Relaxed structures: amorphous SiO2/HfO2 with an oxide layer of 75% Pb and 25% Nb

Each slab has the added oxide between SiO2 below and HfO2 above. Learned potentials melted, quenched and relaxed it. DFT then relaxed only its middle, for up to 12 steps.

A slab (Hf24Nb2O107Pb6Si24), relaxed in r2SCAN:
163
Lattice="10.5 0 0 0 10.5 0 0 0 30" pbc="T T F"
O 0.847 8.879 5.262
O 0.932 1.259 5.477
O 0.265 6.257 5.589
O 2.784 7.264 5.604
Si 1.23 7.497 6.032
Si 0.783 10.255 6.113
O 1.045 3.868 6.183
O 5.348 8.243 6.214
O 8.918 4.305 6.251
O 4.71 5.647 6.342
Si 10.377 4.962 6.496
Si 4.135 7.156 6.461
Si 1.398 2.364 6.606
O 9.794 10.191 6.709
O 8.168 1.87 6.832
O 2.973 2.084 6.908
O 4.761 0.127 6.998
O 6.418 3.913 7.029
O 2.071 10.156 7.131
Si 7.937 3.423 7.206
O 7.31 9.97 7.214
Si 5.804 9.42 7.282
Si 8.584 0.428 7.456
Si 3.33 0.616 7.538
Si 5.347 4.935 7.657
O 1.03 7.616 7.661
O 0.608 2.029 7.987
O 3.703 7.353 8.02
O 10.328 5.417 8.058
O 4.253 4.157 8.567
O 5.888 6.121 8.68
O 8.192 3.64 8.779
Si 0.256 6.779 8.826
O 5.713 8.797 8.786
O 9.165 0.664 8.978
O 3.46 0.611 9.145
Si 4.938 7.411 9.076
Si 0.032 1.448 9.39
O 9.679 7.687 9.688
O 1.234 6.165 10.007
Si 4.076 3.776 10.134
O 1.188 0.699 10.251
Si 8.795 3.639 10.285
O 10.035 2.604 10.384
O 2.817 2.78 10.382
Si 2.741 1.16 10.456
O 4.171 7.477 10.464
O 5.427 3.056 10.597
O 9.458 5.044 10.706
O 3.881 5.007 11.137
Si 0.394 5.553 11.265
Si 9.478 8.043 11.31
O 7.791 3.253 11.479
O 3.591 0.573 11.72
Si 4.185 6.473 11.719
O 7.929 7.936 11.799
O 5.577 9.239 11.824
O 10.14 9.407 11.792
Si 6.301 2.803 11.941
O 6.298 1.169 12.017
O 1.222 4.455 12.083
O 10.414 6.884 12.122
O 5.739 6.588 12.255
Si 5.069 0.175 12.368
Si 6.458 8.039 12.494
O 3.169 6.804 12.886
O 1.152 1.77 13.023
Pb 9.577 0.658 13.053
Si 1.284 3.374 13.312
O 5.832 3.419 13.341
Pb 1.63 8.291 13.456
O 4.826 0.248 13.969
O 6.372 8.384 14.061
O 2.672 3.453 14.171
O 10.428 3.805 14.163
Pb 4.589 4.874 14.556
Pb 2.761 1.136 14.765
O 0.92 6.624 14.806
O 10.416 9.981 14.856
Nb 10.284 5.306 15.328
O 8.529 5.877 15.599
O 3.772 8.987 15.573
Nb 5.515 9.288 15.574
O 8.014 9.166 15.889
Pb 6.998 2.455 15.973
Si 9.555 9.587 16.177
O 5.537 4.016 16.521
O 5.734 0.472 16.634
O 5.896 7.815 16.739
O 0.496 4.666 16.858
O 9.99 8.118 16.855
Hf 8.044 7.292 17.035
O 9.785 0.217 17.317
Pb 1.704 7.769 17.281
O 6.819 2.503 18.291
O 6.763 6.104 18.386
O 1.493 2.54 18.491
O 9.216 5.947 18.455
O 7.504 8.697 18.454
O 4.259 2.539 18.574
Hf 5.504 4.285 18.575
O 4.247 5.999 18.59
Hf 5.454 0.913 18.68
O 9.519 2.663 18.735
O 4.511 9.546 18.683
O 1.545 9.61 18.696
Hf 0.319 0.939 18.889
Hf 0.203 4.459 18.91
Hf 5.462 7.696 18.875
O 1.39 6.29 18.979
O 6.927 0.659 20.026
Hf 8.043 2.523 20.019
Hf 2.816 2.568 20.073
O 6.897 4.237 20.116
Hf 2.915 5.871 20.143
Hf 8.067 6.051 20.102
Hf 2.961 9.736 20.103
Hf 8.095 9.365 20.195
O 9.44 0.598 20.435
O 1.645 4.234 20.374
O 4.223 0.834 20.507
O 1.704 0.873 20.454
O 4.201 4.246 20.508
O 6.618 7.721 20.528
O 3.786 7.791 20.465
O 9.399 4.4 20.59
O 9.305 7.79 20.607
O 2.983 2.531 22.232
O 8.23 2.529 22.228
O 2.978 6.023 22.234
O 8.227 6.023 22.236
O 2.981 9.522 22.235
O 8.23 9.52 22.234
O 0.256 2.526 22.429
O 5.507 2.524 22.424
O 0.253 6.025 22.437
O 5.504 6.023 22.431
O 0.256 9.522 22.432
O 5.505 9.523 22.429
Hf 4.394 0.774 22.718
Hf 9.644 0.774 22.715
Hf 4.39 4.273 22.717
Hf 9.64 4.274 22.721
Hf 4.391 7.772 22.718
Hf 9.641 7.774 22.724
Hf 1.728 2.525 23.816
Hf 6.978 2.525 23.812
Hf 1.727 6.023 23.821
Hf 6.976 6.022 23.819
Hf 1.726 9.522 23.819
Hf 6.976 9.522 23.817
O 0.581 0.775 24.242
O 3.021 0.776 24.188
O 5.83 0.776 24.242
O 8.269 0.776 24.183
O 0.578 4.272 24.248
O 3.019 4.273 24.19
O 5.828 4.272 24.242
O 8.269 4.273 24.192
O 3.018 7.773 24.189
O 5.828 7.774 24.244
O 8.268 7.774 24.194
O 0.578 7.776 24.252
